Relaxed surfaces of Ac2Pd6Si (R-3m)

Miller indices refer to the conventional cell with roughly a = 6.0 Å, c = 17.2 Å. A slab's termination, or an adsorbate's site, needn't be the most stable one. Unless it was free, the lattice is the bulk crystal's, which may come from another functional.

A (10-11) slab (6 Ac, 18 Pd and 3 Si atoms), relaxed in r2SCAN:
27
Lattice="6.0146 0 0 -3.0073 5.911 0 0 0 28.4535" pbc="T T F"
Ac 0 4.2 7.826
Pd 1.526 1.344 7.959
Pd 4.489 1.344 7.959
Pd 3.007 3.707 8.32
Si 0 0.017 9.243
Pd 0 2.158 10.493
Ac 3.007 1.612 10.55
Pd -1.419 4.594 10.581
Pd 1.419 4.594 10.581
Pd -1.458 2.877 12.894
Pd 1.458 2.877 12.894
Ac 3.007 5.786 12.903
Pd 0 5.302 13.038
Si 3.007 1.53 14.227
Pd 3.007 3.669 15.416
Pd 1.458 0.183 15.559
Pd 4.557 0.183 15.559
Ac 0 3.185 15.551
Ac 3.007 1.448 17.903
Pd -1.588 4.377 17.873
Pd 1.588 4.377 17.873
Pd 0 0.902 17.961
Si 0 3.043 19.21
Pd 0 5.264 20.134
Pd 1.526 1.716 20.495
Pd 4.489 1.716 20.495
Ac 3.007 4.771 20.628

A (0001) slab (6 Ac, 18 Pd and 3 Si atoms), relaxed in r2SCAN:
27
Lattice="6.0146 0 0 -3.0073 5.2088 0 0 0 30.4645" pbc="T T F"
Pd 0 1.822 8.069
Pd -1.43 4.298 8.069
Pd 1.43 4.298 8.069
Ac 3.007 1.736 8.301
Si 0 0 9.64
Ac 0 3.473 10.808
Pd 1.566 0.904 11.255
Pd 4.448 0.904 11.255
Pd 3.007 3.4 11.255
Pd 3.007 0.062 13.573
Pd 1.557 2.574 13.573
Pd 4.458 2.574 13.573
Ac 0 0 14.025
Si 0 3.473 15.232
Ac 3.007 1.736 16.439
Pd 0 1.675 16.891
Pd -1.557 4.372 16.891
Pd 1.557 4.372 16.891
Pd 1.441 0.832 19.209
Pd 4.573 0.832 19.209
Pd 3.007 3.545 19.209
Ac 0 3.473 19.656
Si 3.007 1.736 20.824
Ac 0 0 22.163
Pd -1.43 2.647 22.396
Pd 1.43 2.647 22.396
Pd 0 5.124 22.396

A (20-25) slab (12 Ac, 36 Pd and 6 Si atoms), relaxed in r2SCAN:
54
Lattice="6.0146 0 0 -3.0073 14.2502 0 0 0 29.5923" pbc="T T F"
Pd -1.47 13.914 8.186
Pd 1.471 13.913 8.186
Ac 0 11.479 9.156
Pd 3.008 11.673 9.541
Si -3.007 14.248 9.875
Pd -1.613 9.102 10.017
Pd 1.612 9.102 10.019
Ac 3.008 1.662 10.121
Pd 0.001 2.352 10.271
Ac 3.008 6.522 10.907
Pd 0 6.393 11.379
Pd -1.409 13.279 11.429
Pd 1.409 13.28 11.428
Si -0.001 8.758 11.748
Pd 1.499 3.989 11.893
Pd 4.516 3.989 11.893
Ac 3.008 10.581 12.405
Pd 0.001 11.075 12.428
Ac 0 1.135 13.081
Pd 3.007 0.711 13.307
Pd -1.585 7.907 13.42
Pd 1.585 7.907 13.42
Si 3.008 3.13 13.622
Pd 3.008 5.557 14.053
Pd -1.508 12.682 14.205
Pd 1.509 12.682 14.205
Ac 0 5.226 14.283
Ac 0 9.833 15.309
Pd 1.508 2.377 15.387
Pd 4.506 2.376 15.387
Pd 3.007 9.501 15.539
Si 3.007 11.928 15.971
Pd 1.585 7.151 16.172
Pd 4.43 7.151 16.173
Pd 0 0.097 16.285
Ac 0 13.923 16.512
Pd -0.001 3.983 17.164
Ac 3.007 4.478 17.187
Pd -1.499 11.069 17.699
Pd 1.499 11.069 17.699
Si 0.001 6.3 17.844
Pd 1.409 1.779 18.163
Pd 4.606 1.779 18.164
Pd 0 8.665 18.213
Ac 3.007 8.537 18.685
Pd -0.001 12.706 19.322
Ac 3.006 13.397 19.471
Pd 1.613 5.956 19.576
Pd 4.402 5.956 19.574
Si 3.007 0.811 19.717
Pd 3.007 3.385 20.052
Ac 0 3.579 20.436
Pd 1.47 1.145 21.406
Pd 4.544 1.145 21.406

A (11-23) slab (8 Ac, 24 Pd and 4 Si atoms), relaxed in r2SCAN:
36
Lattice="6.6321 0 0 2.7273 10.0543 0 0 0 25.3446" pbc="T T F"
Pd 4.713 9.421 8.132
Ac 3.861 4.267 8.155
Pd 6.939 4.231 8.386
Pd 8.591 9.531 8.473
Si 3.797 0.699 8.891
Ac 6.809 7.218 8.986
Pd 3.405 7.137 9.204
Pd 1.989 2.224 9.31
Pd 5.714 2.067 9.451
Pd 1.997 4.84 10.459
Pd 5.757 4.78 10.755
Ac 3.811 9.761 10.873
Pd 7.122 9.685 10.981
Si 3.853 6.087 11.36
Pd 7.229 2.582 11.847
Ac 3.998 2.522 11.91
Pd 8.605 7.534 11.875
Pd 5.791 7.421 11.999
Pd 5.923 0.196 13.346
Ac 7.717 5.094 13.435
Pd 3.11 0.082 13.469
Pd 4.485 5.034 13.497
Si 1.229 1.53 13.985
Pd 7.319 7.986 14.363
Ac 3.998 7.91 14.471
Pd 5.958 2.836 14.589
Pd 3.085 2.776 14.885
Pd 6 5.55 15.894
Pd 3.093 5.392 16.035
Pd 1.677 0.48 16.14
Ac 4.905 0.398 16.358
Si 7.917 6.917 16.453
Pd 5.851 8.14 16.872
Pd 4.775 3.386 16.959
Ac 1.221 3.35 17.189
Pd 3.096 8.25 17.213
